Relaxed structures: P4/mmm NbRu(110) on R-3c InF3(0001)

6 cells of NbRu(110) on 4 of InF3(0001), with [1-10] along [1-100]; the film is strained by +2.4% and −0.3% in the plane and −1.7% along its normal. The learned potential PET-MAD placed the film on the substrate, for up to three pairs of terminations. DFT then relaxed up to 6 Å on each side of the interface, with the rest of the substrate held and the rest of the film rigid, and the same atoms of each slab alone.

The interface (96 F, 32 In, 36 Nb and 36 Ru atoms), relaxed in r2SCAN+rVV10:
200
Lattice="-7.6241 -4.4017 0 5.0827 -8.8035 0 0 0 44.8" pbc="T T F"
F -2.491 -8.862 6.997
F -5.032 -4.46 6.997
F 2.999 -7.715 7.098
F 2.287 -5.226 7.103
F 0.458 -3.313 7.098
F -0.255 -0.824 7.103
F -0.25 -7.017 7.236
F -2.792 -2.615 7.236
F -1.794 -11.346 7.256
F -4.335 -6.944 7.256
F 0.732 -9.569 7.413
F -1.809 -5.168 7.413
In -3.578 -10.458 7.849
In -6.12 -6.056 7.849
In 2.838 -9.58 7.947
In 0.297 -5.178 7.947
In 0.182 -11.476 8.003
In -2.359 -7.075 8.003
F -3.521 -8.889 9.35
F -6.063 -4.487 9.35
F -0.786 -10.341 9.537
F 4.204 -7.336 9.508
F -3.327 -5.939 9.537
F 1.635 -5.784 9.496
F 1.663 -2.934 9.508
F -0.906 -1.382 9.496
F 1.809 -8.83 9.643
F -1.033 -7.408 9.615
F -0.732 -4.428 9.643
F -3.574 -3.006 9.615
In 0.021 -8.818 10.721
In -2.52 -4.416 10.721
In 5.068 -8.783 10.766
In 2.527 -4.381 10.766
F -1.673 -11.774 11.969
F 0.806 -10.271 11.969
F -1.673 -8.768 11.969
F 3.409 -8.767 11.969
F -4.215 -7.372 11.969
F 0.868 -7.372 11.969
F -1.736 -5.869 11.969
F 3.347 -5.869 11.969
F -4.215 -4.366 11.969
F 0.868 -4.366 11.969
F -1.673 -2.97 11.969
F 0.806 -1.467 11.969
In -2.541 -7.336 13.204
In 2.541 -7.336 13.204
In -5.083 -2.934 13.204
In 0 -2.934 13.204
F -0.868 -10.307 14.439
F -3.347 -8.803 14.439
F 1.736 -8.803 14.439
F -0.868 -7.3 14.439
F 4.215 -7.3 14.439
F -3.409 -5.905 14.439
F 1.673 -5.905 14.439
F -5.888 -4.402 14.439
F -0.806 -4.402 14.439
F -3.409 -2.898 14.439
F 1.673 -2.898 14.439
F -0.868 -1.503 14.439
In -2.541 -10.271 15.674
In -5.083 -5.869 15.674
In 0 -5.869 15.674
In -2.541 -1.467 15.674
F -1.736 -11.738 16.909
F -4.215 -10.235 16.909
F 0.868 -10.235 16.909
F -1.673 -8.839 16.909
F 3.409 -8.839 16.909
F -4.277 -7.336 16.909
F 0.806 -7.336 16.909
F -6.756 -5.833 16.909
F -1.673 -5.833 16.909
F -4.215 -4.438 16.909
F 0.868 -4.438 16.909
F -1.736 -2.934 16.909
In 0 -8.803 18.144
In -2.541 -4.402 18.144
In 2.541 -4.402 18.144
In 0 0 18.144
F -0.805 -10.271 19.379
F -3.409 -8.768 19.379
F 1.673 -8.768 19.379
F -0.868 -7.372 19.379
F 4.215 -7.372 19.379
F -3.347 -5.869 19.379
F 1.736 -5.869 19.379
F -5.951 -4.366 19.379
F -0.868 -4.366 19.379
F -3.409 -2.97 19.379
F 1.673 -2.97 19.379
F -0.806 -1.467 19.379
In -0.033 -11.725 20.613
In -2.545 -7.369 20.62
In 2.53 -7.353 20.606
In 0.046 -2.922 20.603
F 1.041 -10.258 21.585
F 0.74 -7.124 21.635
F 3.527 -8.841 21.706
F -1.735 -5.845 21.746
F -4.313 -4.414 21.745
F -1.777 -11.81 21.793
F -4.279 -7.34 21.767
F -2.104 -8.993 21.864
F -1.547 -2.967 21.912
F 0.854 -4.324 21.966
F 0.864 -1.614 22.044
F 3.198 -6.101 22.146
In -2.449 -1.441 22.924
In -0.068 -5.805 23.019
In -4.951 -5.895 23.134
In -2.658 -10.542 23.207
F 1.675 -8.537 23.567
F -0.657 -10.396 23.655
F -1.043 -7.433 23.805
F -3.474 -2.839 23.996
F -1.317 -4.699 24.223
F -3.476 -11.556 24.817
F -2.683 -9.094 24.846
In 0.065 -8.857 24.835
F 1.161 -6.217 24.78
F -1.591 -1.129 24.881
In -3.3 -4.684 25.087
F -5.977 -3.785 25.163
F 0.478 -3.224 25.298
F -4.115 -7.553 26.109
Nb 1.197 -6.557 26.842
Nb -0.76 -11.786 26.914
Nb 2.983 -9.945 26.854
Nb -2.51 -8.974 26.886
Nb -0.278 -3.766 26.987
Ru -3.293 -11.35 27.172
Ru 0.081 -9.355 27.312
Ru -1.176 -6.268 27.397
Ru 2.307 -4.484 27.428
Ru -2.897 -3.417 27.394
Ru 0.44 -1.24 27.396
Nb -4.053 -6.13 27.724
Nb 4.868 -8.533 29.132
Nb 1.098 -10.739 29.242
Ru 2.175 -8.27 29.176
Ru -5.174 -4.257 29.242
Nb -0.556 -7.861 29.27
Nb 3.278 -5.775 29.267
Nb 1.451 -2.722 29.285
Ru -1.641 -10.42 29.361
Ru -3.188 -7.796 29.369
Ru 0.632 -5.465 29.426
Ru -1.321 -2.162 29.395
Nb -2.207 -4.913 29.484
Nb -4.111 -5.975 31.246
Nb -0.472 -3.89 31.308
Nb 3.014 -9.667 31.447
Ru 4.149 -7.305 31.443
Ru 0.668 -1.224 31.448
Nb -0.829 -11.898 31.453
Ru 0.256 -9.322 31.452
Nb -2.575 -9.067 31.529
Nb 1.437 -6.724 31.486
Ru -1.313 -6.628 31.485
Ru 2.287 -4.04 31.526
Ru -3.271 -3.234 31.456
Nb 1.099 -10.793 33.593
Ru -1.654 -10.427 33.586
Nb 4.911 -8.592 33.593
Ru 2.158 -8.226 33.586
Nb -0.596 -7.858 33.593
Ru -3.349 -7.492 33.586
Nb 3.217 -5.657 33.593
Ru 0.463 -5.292 33.586
Nb -2.29 -4.924 33.593
Ru -5.043 -4.558 33.586
Nb 1.522 -2.723 33.593
Ru -1.231 -2.357 33.586
Ru 0.254 -9.324 35.714
Ru 4.067 -7.123 35.714
Ru -1.44 -6.389 35.714
Ru 2.372 -4.188 35.714
Ru -3.134 -3.455 35.714
Ru 0.678 -1.254 35.714
Nb -0.805 -11.893 35.772
Nb 3.007 -9.692 35.772
Nb -2.5 -8.959 35.772
Nb 1.313 -6.758 35.772
Nb -4.194 -6.024 35.772
Nb -0.382 -3.823 35.772
Ru -1.639 -10.415 37.728
Ru 2.172 -8.214 37.728
Ru -3.334 -7.48 37.728
Ru 0.478 -5.279 37.728
Ru -5.028 -4.546 37.728
Ru -1.216 -2.345 37.728
Nb 1.101 -10.788 37.889
Nb 4.913 -8.587 37.889
Nb -0.594 -7.853 37.889
Nb 3.218 -5.652 37.889
Nb -2.288 -4.919 37.889
Nb 1.524 -2.718 37.889

The strained slab of P4/mmm NbRu(110) alone (36 Nb and 36 Ru atoms), relaxed in r2SCAN+rVV10:
72
Lattice="-7.6241 -4.4017 0 5.0827 -8.8035 0 0 0 24" pbc="T T F"
Nb -0.822 -11.876 6.535
Nb 3.003 -9.74 6.531
Nb -2.491 -9.058 6.577
Nb 1.328 -6.809 6.581
Ru 0.216 -9.447 6.785
Ru 4.101 -7.203 6.839
Ru 0.532 -1.322 6.841
Ru -1.314 -6.671 6.878
Ru 2.464 -4.471 6.899
Ru -3.191 -3.396 6.857
Nb -4.122 -6.099 7.108
Nb -0.418 -3.916 7.088
Nb 1.086 -10.825 8.764
Ru -1.634 -10.534 8.843
Nb 4.927 -8.674 8.752
Ru 2.187 -8.334 8.816
Nb -0.543 -8.007 8.826
Ru -5.19 -4.358 8.835
Nb 1.546 -2.802 8.818
Ru -3.162 -7.87 8.884
Nb 3.269 -5.792 8.89
Ru 0.644 -5.675 8.89
Nb -2.278 -5.021 8.914
Ru -1.386 -2.178 8.867
Nb -4.093 -6.055 10.729
Nb -0.456 -3.962 10.728
Nb -0.807 -11.961 11.024
Nb 3.014 -9.747 11.027
Ru 0.263 -9.402 11.005
Ru 4.175 -7.375 10.974
Ru -1.301 -6.694 11.006
Ru -3.244 -3.32 10.978
Ru 0.671 -1.315 10.999
Nb -2.578 -9.121 11.085
Nb 1.443 -6.801 11.075
Ru 2.287 -4.109 11.08
Nb 1.106 -10.864 13.134
Ru -1.647 -10.499 13.127
Nb 4.918 -8.663 13.134
Ru 2.165 -8.298 13.127
Nb -0.588 -7.93 13.134
Ru -3.341 -7.564 13.127
Nb 3.224 -5.729 13.134
Ru 0.471 -5.363 13.127
Nb -2.282 -4.995 13.134
Ru -5.035 -4.63 13.127
Nb 1.53 -2.794 13.134
Ru -1.223 -2.429 13.127
Nb -0.798 -11.965 15.312
Nb 3.014 -9.764 15.312
Ru 0.262 -9.395 15.254
Nb -2.492 -9.03 15.312
Ru 4.074 -7.194 15.254
Nb 1.32 -6.829 15.312
Ru -1.432 -6.461 15.254
Nb -4.186 -6.096 15.312
Ru 2.38 -4.26 15.254
Nb -0.374 -3.895 15.312
Ru -3.126 -3.526 15.254
Ru 0.686 -1.325 15.254
Ru -1.632 -10.486 17.268
Ru 2.18 -8.286 17.268
Ru -3.326 -7.552 17.268
Ru 0.486 -5.351 17.268
Ru -5.02 -4.617 17.268
Ru -1.208 -2.417 17.268
Nb 1.108 -10.859 17.429
Nb 4.92 -8.658 17.429
Nb -0.586 -7.925 17.429
Nb 3.226 -5.724 17.429
Nb -2.28 -4.99 17.429
Nb 1.532 -2.789 17.429
